Relaxed structures from a DFT study of the reaction Cl* + H* → HCl(g) (recombinative desorption) at two top atoms that surface each other across a trough (Ga-Cl and N-H) on otherwise clean GaN(10-10)

They can include metastable forms and reference structures, such as a clean host or a free molecule. Learned potentials proposed many of the starting structures, and made any amorphous part.

A slab (ClGa48H17N48), relaxed in r2SCAN+rVV10 with the first 48 atoms held:
114
Lattice="12.7076 0 0 0 10.3482 0 0 0 22.5" pbc="T T F"
H 0 4.658 6
H 3.177 4.658 6
H 6.354 4.658 6
H 9.531 4.658 6
H 0 9.832 6
H 3.177 9.832 6
H 6.354 9.832 6
H 9.531 9.832 6
H 0 2.281 6.529
H 3.177 2.281 6.529
H 6.354 2.281 6.529
H 9.531 2.281 6.529
H 0 7.455 6.529
H 3.177 7.455 6.529
H 6.354 7.455 6.529
H 9.531 7.455 6.529
Ga 0 0 7.483
Ga 3.177 0 7.483
Ga 6.354 0 7.483
Ga 9.531 0 7.483
N 0 1.949 7.483
N 3.177 1.949 7.483
N 6.354 1.949 7.483
N 9.531 1.949 7.483
Ga 0 5.174 7.483
Ga 3.177 5.174 7.483
Ga 6.354 5.174 7.483
Ga 9.531 5.174 7.483
N 0 7.123 7.483
N 3.177 7.123 7.483
N 6.354 7.123 7.483
N 9.531 7.123 7.483
Ga 1.589 2.587 8.4
Ga 4.765 2.587 8.4
Ga 7.942 2.587 8.4
Ga 11.119 2.587 8.4
N 1.589 4.536 8.4
N 4.765 4.536 8.4
N 7.942 4.536 8.4
N 11.119 4.536 8.4
Ga 1.589 7.761 8.4
Ga 4.765 7.761 8.4
Ga 7.942 7.761 8.4
Ga 11.119 7.761 8.4
N 1.589 9.71 8.4
N 4.765 9.71 8.4
N 7.942 9.71 8.4
N 11.119 9.71 8.4
N 1.599 1.926 10.225
N 4.765 1.926 10.217
N 7.932 1.926 10.225
N 11.119 1.924 10.224
Ga 1.587 5.126 10.243
Ga 4.765 5.126 10.243
Ga 7.944 5.126 10.243
Ga 11.119 5.128 10.246
N 1.585 7.097 10.219
N 4.766 7.098 10.219
N 7.946 7.097 10.219
N 11.119 7.097 10.22
Ga 1.587 10.316 10.244
Ga 4.765 10.323 10.234
Ga 7.944 10.316 10.244
Ga 11.119 10.31 10.249
Ga 0.006 2.583 11.113
Ga 3.197 2.59 11.142
Ga 6.334 2.59 11.142
Ga 9.524 2.583 11.113
N 3.175 4.525 11.147
N 6.356 4.525 11.146
Ga 3.172 7.754 11.091
Ga 6.358 7.754 11.092
Ga 9.533 7.761 11.106
Ga 12.705 7.761 11.106
N -0.001 4.52 11.159
N 9.532 4.52 11.159
N 0.004 9.697 11.169
N 3.191 9.692 11.172
N 6.34 9.692 11.172
N 9.527 9.697 11.169
Ga 3.126 0.002 13.038
Ga 6.405 0.002 13.039
N 0.003 1.903 13.007
N 3.2 1.922 13.001
N 6.331 1.922 13.001
N 9.528 1.903 13.007
N 3.162 7.071 12.981
N 6.369 7.072 12.981
N 9.532 7.074 12.994
N 12.706 7.074 12.994
Ga 0.003 5.122 13.083
Ga 3.189 5.096 13.069
Ga 6.342 5.096 13.068
Ga 9.528 5.122 13.083
Ga 9.534 10.309 13.098
Ga 12.704 10.309 13.098
Ga 11.119 2.724 13.643
Ga 4.765 7.769 13.618
Ga 1.579 7.893 13.631
Ga 7.952 7.893 13.631
Ga 11.119 7.889 13.638
Ga 1.606 2.715 13.651
Ga 7.925 2.715 13.651
N 1.591 4.512 13.876
N 4.766 4.54 13.873
N 7.94 4.512 13.876
N 11.119 4.516 13.885
N 4.765 9.633 13.872
N 1.597 9.684 13.897
N 7.934 9.684 13.897
N 11.119 9.679 13.897
Ga 4.766 2.685 13.958
H 4.765 9.968 14.84
Cl 4.765 1.755 15.966
